Relaxed surfaces of Ni3CuO (Pm-3m)

Miller indices refer to the conventional cell with roughly a = 3.9 Å. A slab's termination, or an adsorbate's site, needn't be the most stable one. Unless it was free, the lattice is the bulk crystal's, which may come from another functional.

A (310) slab with H added as an adsorbate (Cu16HNi48O16), relaxed in RPBE with the first 40 atoms held:
81
Lattice="7.645 0 0 0 12.0879 0 0 0 23.2059" pbc="T T F"
O 1.911 9.688 5.823
O 5.734 9.688 5.823
Ni 0 9.634 6.045
Ni 3.823 9.634 6.046
Cu 0 3.81 6.062
Cu 3.823 3.807 6.062
Ni 1.912 5.483 6.491
Ni 5.733 5.483 6.491
Ni 1.911 11.372 6.593
Ni 5.734 11.371 6.593
O 1.911 1.141 6.992
O 5.734 1.141 6.993
Ni 0 1.191 7.085
Ni 3.823 1.193 7.084
Cu 0 7.176 7.101
Cu 3.822 7.176 7.101
Ni 1.911 8.946 7.541
Ni 5.734 8.946 7.541
Ni 1.911 2.975 7.554
Ni 5.734 2.975 7.554
O 1.911 4.787 8.274
O 5.734 4.787 8.274
Ni 0 4.854 8.288
Ni 3.822 4.852 8.287
Cu 0 10.868 8.308
Cu 3.822 10.869 8.308
Ni 1.911 0.604 8.842
Ni 5.734 0.604 8.842
Ni 1.911 6.648 8.842
Ni 5.734 6.648 8.842
Cu 0 2.418 9.446
Cu 3.823 2.418 9.446
Ni 0 8.462 9.446
O 1.911 8.462 9.446
Ni 3.823 8.462 9.446
O 5.734 8.462 9.446
Ni 1.911 4.231 10.051
Ni 5.734 4.231 10.051
Ni 1.911 10.275 10.051
Ni 5.734 10.275 10.051
O 1.913 0.012 10.646
O 5.737 0.019 10.647
Ni 0.001 12.08 10.646
Cu 3.823 6.06 10.687
Cu 7.64 6.061 10.683
Ni 3.825 12.086 10.66
Ni 1.914 1.842 11.25
Ni 5.734 1.84 11.288
Ni 1.913 7.83 11.312
Ni 5.729 7.831 11.315
Ni 3.823 3.628 11.814
Ni 7.64 3.636 11.826
O 1.911 3.697 11.841
Cu 0.003 9.67 11.829
Cu 3.824 9.669 11.837
O 5.726 3.688 11.857
Ni 1.925 11.469 12.475
Ni 5.729 11.474 12.473
Ni 1.889 5.479 12.609
Ni 5.731 5.475 12.612
Cu 0.017 1.222 12.893
Cu 3.824 1.256 12.945
Ni 3.821 7.225 13.086
Ni 7.641 7.25 13.068
O 1.912 7.304 13.171
O 5.728 7.3 13.177
Ni 1.914 9.173 13.549
Ni 5.742 9.182 13.54
Ni 1.917 2.96 13.752
Ni 5.73 3.086 13.88
Ni 3.771 4.576 14.03
Cu 0.038 4.646 14.148
Ni 0.003 10.999 14.114
Ni 3.832 11.021 14.137
O 1.92 10.899 14.371
O 5.736 10.913 14.374
Ni 1.892 0.75 14.607
Ni 5.776 0.783 14.573
Ni 0.038 2.268 15.074
Cu 3.784 2.276 15.179
H 6.548 3.506 15.212

A (310) slab with H added as an adsorbate (Cu16HNi48O16), relaxed in RPBE with the first 40 atoms held:
81
Lattice="7.645 0 0 0 12.0879 0 0 0 23.2059" pbc="T T F"
Cu 3.822 2.248 5.501
Ni 0 2.263 5.614
Ni 1.872 0.751 6.097
Ni 5.773 0.751 6.098
O 1.913 10.878 6.331
O 5.731 10.878 6.331
Ni 3.822 11.014 6.538
Ni 3.822 4.532 6.632
Cu 0 4.63 6.558
Ni 0 10.963 6.579
Ni 1.911 2.983 6.878
Ni 5.734 2.984 6.877
Ni 1.917 9.148 7.156
Ni 5.728 9.148 7.156
O 1.913 7.291 7.592
O 5.731 7.291 7.592
Cu 3.822 1.233 7.742
Ni 0 7.23 7.681
Ni 3.822 7.212 7.669
Cu 0 1.206 7.789
Ni 1.912 5.449 8.118
Ni 5.733 5.449 8.117
Ni 1.921 11.458 8.22
Ni 5.724 11.459 8.22
Ni 0 3.626 8.842
O 1.911 3.626 8.842
Ni 3.823 3.626 8.842
O 5.734 3.626 8.842
Cu 0 9.67 8.842
Cu 3.823 9.67 8.842
Ni 1.911 1.813 9.446
Ni 5.734 1.813 9.446
Ni 1.911 7.857 9.446
Ni 5.734 7.857 9.446
Ni 0 0 10.051
O 1.911 0 10.051
Ni 3.823 0 10.051
O 5.734 0 10.051
Cu 0 6.044 10.051
Cu 3.823 6.044 10.051
Ni 1.902 4.228 10.606
Ni 5.74 4.198 10.639
Ni 1.912 10.274 10.66
Ni 5.735 10.271 10.657
Cu 0 2.401 11.26
Cu 3.821 2.399 11.262
Ni 0.002 8.476 11.295
O 1.914 8.452 11.265
Ni 3.825 8.477 11.294
O 5.736 8.453 11.269
Ni 5.731 6.607 11.813
Ni 1.908 0.636 11.895
Ni 5.735 0.648 11.898
Ni 1.913 6.621 11.86
Ni -0.001 4.828 12.394
O 1.907 4.772 12.374
Ni 3.823 4.813 12.386
O 5.73 4.754 12.426
Cu 3.826 10.887 12.4
Cu 7.643 10.889 12.403
Ni 1.914 2.97 13.122
Ni 5.695 2.991 13.231
Ni 1.915 8.944 13.163
Ni 5.737 8.924 13.171
Ni 3.819 1.194 13.642
Ni 7.641 1.214 13.646
Cu 0.021 7.152 13.589
Cu 3.818 7.153 13.588
O 1.908 1.159 13.751
O 5.729 1.154 13.757
Ni 1.913 11.377 14.119
Ni 5.734 11.372 14.123
Ni 5.761 5.518 14.175
Ni 1.954 5.396 14.261
Ni 0.004 9.623 14.646
Ni 3.826 9.633 14.647
Cu 0.004 3.846 14.653
Cu 3.82 3.919 14.741
O 1.916 9.689 14.877
O 5.738 9.683 14.88
H 2.589 4.883 15.587

A (310) slab with H added as an adsorbate (Cu16HNi48O16), relaxed in RPBE with the first 40 atoms held:
81
Lattice="7.645 0 0 0 12.0879 0 0 0 23.2059" pbc="T T F"
Cu 3.822 2.248 5.501
Ni 0 2.263 5.614
Ni 1.872 0.751 6.097
Ni 5.773 0.751 6.098
O 1.913 10.878 6.331
O 5.731 10.878 6.331
Ni 3.822 11.014 6.538
Ni 3.822 4.532 6.632
Cu 0 4.63 6.558
Ni 0 10.963 6.579
Ni 1.911 2.983 6.878
Ni 5.734 2.984 6.877
Ni 1.917 9.148 7.156
Ni 5.728 9.148 7.156
O 1.913 7.291 7.592
O 5.731 7.291 7.592
Cu 3.822 1.233 7.742
Ni 0 7.23 7.681
Ni 3.822 7.212 7.669
Cu 0 1.206 7.789
Ni 1.912 5.449 8.118
Ni 5.733 5.449 8.117
Ni 1.921 11.458 8.22
Ni 5.724 11.459 8.22
Ni 0 3.626 8.842
O 1.911 3.626 8.842
Ni 3.823 3.626 8.842
O 5.734 3.626 8.842
Cu 0 9.67 8.842
Cu 3.823 9.67 8.842
Ni 1.911 1.813 9.446
Ni 5.734 1.813 9.446
Ni 1.911 7.857 9.446
Ni 5.734 7.857 9.446
Ni 0 0 10.051
O 1.911 0 10.051
Ni 3.823 0 10.051
O 5.734 0 10.051
Cu 0 6.044 10.051
Cu 3.823 6.044 10.051
Ni 1.909 4.2 10.635
Ni 5.735 4.216 10.61
Ni 1.912 10.268 10.657
Ni 5.733 10.272 10.652
Cu -0.001 2.394 11.26
Cu 3.823 2.395 11.263
O 1.911 8.45 11.271
Ni 0.001 8.472 11.301
Ni 3.821 8.472 11.301
O 5.734 8.454 11.265
Ni 1.911 6.607 11.822
Ni 5.734 6.618 11.815
Ni 1.912 0.638 11.898
Ni 5.733 0.63 11.894
Ni 0.004 4.813 12.374
O 1.911 4.754 12.421
Ni 3.818 4.81 12.374
O 5.734 4.776 12.397
Cu 0.001 10.884 12.4
Cu 3.822 10.885 12.4
Ni 5.736 2.958 13.126
Ni 1.909 2.978 13.204
Ni 1.911 8.904 13.179
Ni 5.735 8.952 13.154
Ni 0.001 1.192 13.647
Cu 3.857 7.135 13.602
Cu 7.611 7.131 13.604
O 5.734 1.147 13.749
Ni 3.822 1.198 13.651
O 1.911 1.145 13.756
Ni 1.911 11.36 14.116
Ni 5.734 11.372 14.125
Ni 5.731 5.402 14.237
Ni 1.915 5.503 14.175
Ni 0 9.629 14.644
Ni 3.823 9.629 14.642
Cu 3.837 3.854 14.654
Cu 7.631 3.864 14.656
O 1.911 9.673 14.883
O 5.734 9.68 14.874
H 5.731 5.704 15.675

A (310) slab with CH3 added as an adsorbate (CCu16H3Ni48O16), relaxed in RPBE with the first 40 atoms held:
84
Lattice="7.645 0 0 0 12.0879 0 0 0 23.2059" pbc="T T F"
Cu 3.822 2.248 5.501
Ni 0 2.263 5.614
Ni 1.872 0.751 6.097
Ni 5.773 0.751 6.098
O 1.913 10.878 6.331
O 5.731 10.878 6.331
Ni 3.822 11.014 6.538
Ni 3.822 4.532 6.632
Cu 0 4.63 6.558
Ni 0 10.963 6.579
Ni 1.911 2.983 6.878
Ni 5.734 2.984 6.877
Ni 1.917 9.148 7.156
Ni 5.728 9.148 7.156
O 1.913 7.291 7.592
O 5.731 7.291 7.592
Cu 3.822 1.233 7.742
Ni 0 7.23 7.681
Ni 3.822 7.212 7.669
Cu 0 1.206 7.789
Ni 1.912 5.449 8.118
Ni 5.733 5.449 8.117
Ni 1.921 11.458 8.22
Ni 5.724 11.459 8.22
Ni 0 3.626 8.842
O 1.911 3.626 8.842
Ni 3.823 3.626 8.842
O 5.734 3.626 8.842
Cu 0 9.67 8.842
Cu 3.823 9.67 8.842
Ni 1.911 1.813 9.446
Ni 5.734 1.813 9.446
Ni 1.911 7.857 9.446
Ni 5.734 7.857 9.446
Ni 0 0 10.051
O 1.911 0 10.051
Ni 3.823 0 10.051
O 5.734 0 10.051
Cu 0 6.044 10.051
Cu 3.823 6.044 10.051
Ni 1.91 4.218 10.632
Ni 5.736 4.2 10.628
Ni 1.912 10.269 10.65
Ni 5.733 10.268 10.654
Cu 0.004 2.394 11.26
Cu 3.819 2.394 11.264
O 1.911 8.448 11.263
Ni -0.001 8.471 11.29
Ni 3.823 8.471 11.291
O 5.734 8.451 11.267
Ni 1.912 6.613 11.831
Ni 5.733 6.605 11.815
Ni 1.912 0.622 11.892
Ni 5.733 0.624 11.893
O 5.734 4.748 12.409
Ni 0 4.819 12.377
O 1.911 4.789 12.448
Ni 3.823 4.816 12.376
Cu 0.001 10.877 12.396
Cu 3.821 10.878 12.396
Ni 1.911 2.954 13.126
Ni 1.911 8.948 13.148
Ni 5.734 2.957 13.164
Ni 5.734 8.902 13.175
Ni 0 1.185 13.65
Cu 0.018 7.139 13.568
Cu 3.804 7.139 13.569
O 1.911 1.136 13.744
O 5.734 1.129 13.746
Ni 3.823 1.186 13.652
Ni 5.733 11.348 14.112
Ni 1.911 11.363 14.125
Ni 5.733 5.479 14.163
Ni 1.912 5.391 14.363
Cu 3.834 3.778 14.609
Cu 7.633 3.781 14.609
Ni 0 9.623 14.638
Ni 3.822 9.622 14.637
O 1.911 9.668 14.873
O 5.734 9.664 14.883
C 1.909 5.84 16.235
H 2.83 6.389 16.485
H 1.045 6.488 16.452
H 1.848 4.947 16.878

A (310) slab with N added as an adsorbate (Cu16NNi48O16), relaxed in RPBE with the first 40 atoms held:
81
Lattice="7.645 0 0 0 12.0879 0 0 0 23.2059" pbc="T T F"
O 1.911 9.688 5.823
O 5.734 9.688 5.823
Ni 0 9.634 6.045
Ni 3.823 9.634 6.046
Cu 0 3.81 6.062
Cu 3.823 3.807 6.062
Ni 1.912 5.483 6.491
Ni 5.733 5.483 6.491
Ni 1.911 11.372 6.593
Ni 5.734 11.371 6.593
O 1.911 1.141 6.992
O 5.734 1.141 6.993
Ni 0 1.191 7.085
Ni 3.823 1.193 7.084
Cu 0 7.176 7.101
Cu 3.822 7.176 7.101
Ni 1.911 8.946 7.541
Ni 5.734 8.946 7.541
Ni 1.911 2.975 7.554
Ni 5.734 2.975 7.554
O 1.911 4.787 8.274
O 5.734 4.787 8.274
Ni 0 4.854 8.288
Ni 3.822 4.852 8.287
Cu 0 10.868 8.308
Cu 3.822 10.869 8.308
Ni 1.911 0.604 8.842
Ni 5.734 0.604 8.842
Ni 1.911 6.648 8.842
Ni 5.734 6.648 8.842
Cu 0 2.418 9.446
Cu 3.823 2.418 9.446
Ni 0 8.462 9.446
O 1.911 8.462 9.446
Ni 3.823 8.462 9.446
O 5.734 8.462 9.446
Ni 1.911 4.231 10.051
Ni 5.734 4.231 10.051
Ni 1.911 10.275 10.051
Ni 5.734 10.275 10.051
O 1.909 0.011 10.654
O 5.732 0.011 10.653
Cu 0.001 6.061 10.674
Cu 3.822 6.057 10.682
Ni 3.821 12.084 10.658
Ni 7.644 12.082 10.655
Ni 1.908 1.83 11.268
Ni 5.735 1.834 11.257
Ni 1.916 7.814 11.296
Ni 5.729 7.846 11.304
Ni 3.829 3.62 11.803
Ni 7.638 3.629 11.821
O 5.728 3.684 11.848
Cu 0.005 9.672 11.832
Cu 3.819 9.671 11.838
O 1.919 3.677 11.851
Ni 5.747 5.505 12.541
Ni 1.917 11.481 12.485
Ni 5.729 11.489 12.485
Ni 1.901 5.476 12.601
Cu 7.632 1.222 12.946
Cu 3.824 1.236 12.97
Ni 7.642 7.258 13.049
Ni 3.826 7.228 13.078
O 1.915 7.291 13.152
O 5.73 7.32 13.161
Ni 5.735 9.185 13.545
Ni 1.916 9.126 13.558
Ni 5.725 2.976 13.778
Ni 1.893 3.115 13.778
Ni 3.896 4.657 13.977
Cu 7.557 4.694 14.1
Ni 3.83 10.999 14.145
Ni 7.638 10.973 14.122
O 1.917 10.833 14.344
O 5.733 10.915 14.378
Ni 5.747 0.778 14.646
Ni 1.89 0.664 14.71
Ni 7.635 2.338 15.176
Cu 3.81 2.367 15.221
N 1.796 2.303 15.364

A (310) slab with N added as an adsorbate (Cu16NNi48O16), relaxed in RPBE with the first 40 atoms held:
81
Lattice="7.645 0 0 0 12.0879 0 0 0 23.2059" pbc="T T F"
Cu 3.822 2.248 5.501
Ni 0 2.263 5.614
Ni 1.872 0.751 6.097
Ni 5.773 0.751 6.098
O 1.913 10.878 6.331
O 5.731 10.878 6.331
Ni 3.822 11.014 6.538
Ni 3.822 4.532 6.632
Cu 0 4.63 6.558
Ni 0 10.963 6.579
Ni 1.911 2.983 6.878
Ni 5.734 2.984 6.877
Ni 1.917 9.148 7.156
Ni 5.728 9.148 7.156
O 1.913 7.291 7.592
O 5.731 7.291 7.592
Cu 3.822 1.233 7.742
Ni 0 7.23 7.681
Ni 3.822 7.212 7.669
Cu 0 1.206 7.789
Ni 1.912 5.449 8.118
Ni 5.733 5.449 8.117
Ni 1.921 11.458 8.22
Ni 5.724 11.459 8.22
Ni 0 3.626 8.842
O 1.911 3.626 8.842
Ni 3.823 3.626 8.842
O 5.734 3.626 8.842
Cu 0 9.67 8.842
Cu 3.823 9.67 8.842
Ni 1.911 1.813 9.446
Ni 5.734 1.813 9.446
Ni 1.911 7.857 9.446
Ni 5.734 7.857 9.446
Ni 0 0 10.051
O 1.911 0 10.051
Ni 3.823 0 10.051
O 5.734 0 10.051
Cu 0 6.044 10.051
Cu 3.823 6.044 10.051
Ni 1.922 4.204 10.634
Ni 5.749 4.2 10.644
Ni 1.89 10.275 10.7
Ni 5.749 10.265 10.653
O 5.755 8.429 11.249
O 1.901 8.456 11.22
Ni 3.81 8.539 11.153
Cu 3.828 2.389 11.265
Cu 7.642 2.396 11.251
Ni 0.016 8.482 11.282
Ni 1.853 6.632 11.8
Ni 1.907 0.574 11.892
Ni 5.736 0.64 11.902
Ni 5.793 6.592 11.871
O 1.925 4.788 12.417
O 5.777 4.753 12.415
Cu 3.839 10.876 12.384
Cu 7.601 10.895 12.414
Ni 0.017 4.83 12.469
Ni 3.867 4.769 12.459
Ni 1.886 2.945 13.067
Ni 5.685 8.98 13.11
Ni 5.747 3.001 13.241
Cu 3.781 7.251 13.159
Ni 3.82 1.125 13.627
Ni 7.637 1.24 13.642
Cu 0.025 7.16 13.629
O 1.908 1.108 13.716
O 5.733 1.119 13.765
Ni 5.695 11.33 14.132
Ni 1.893 11.351 14.121
Ni 2.143 5.661 14.303
Cu 0.14 3.761 14.647
Cu 3.688 3.453 14.652
Ni 7.562 9.546 14.678
Ni 4.637 5.641 14.832
Ni 2.049 8.061 14.926
O 5.705 9.614 14.898
O 1.656 9.82 15.011
N 3.332 6.804 15.232
Ni 4.585 8.136 15.253
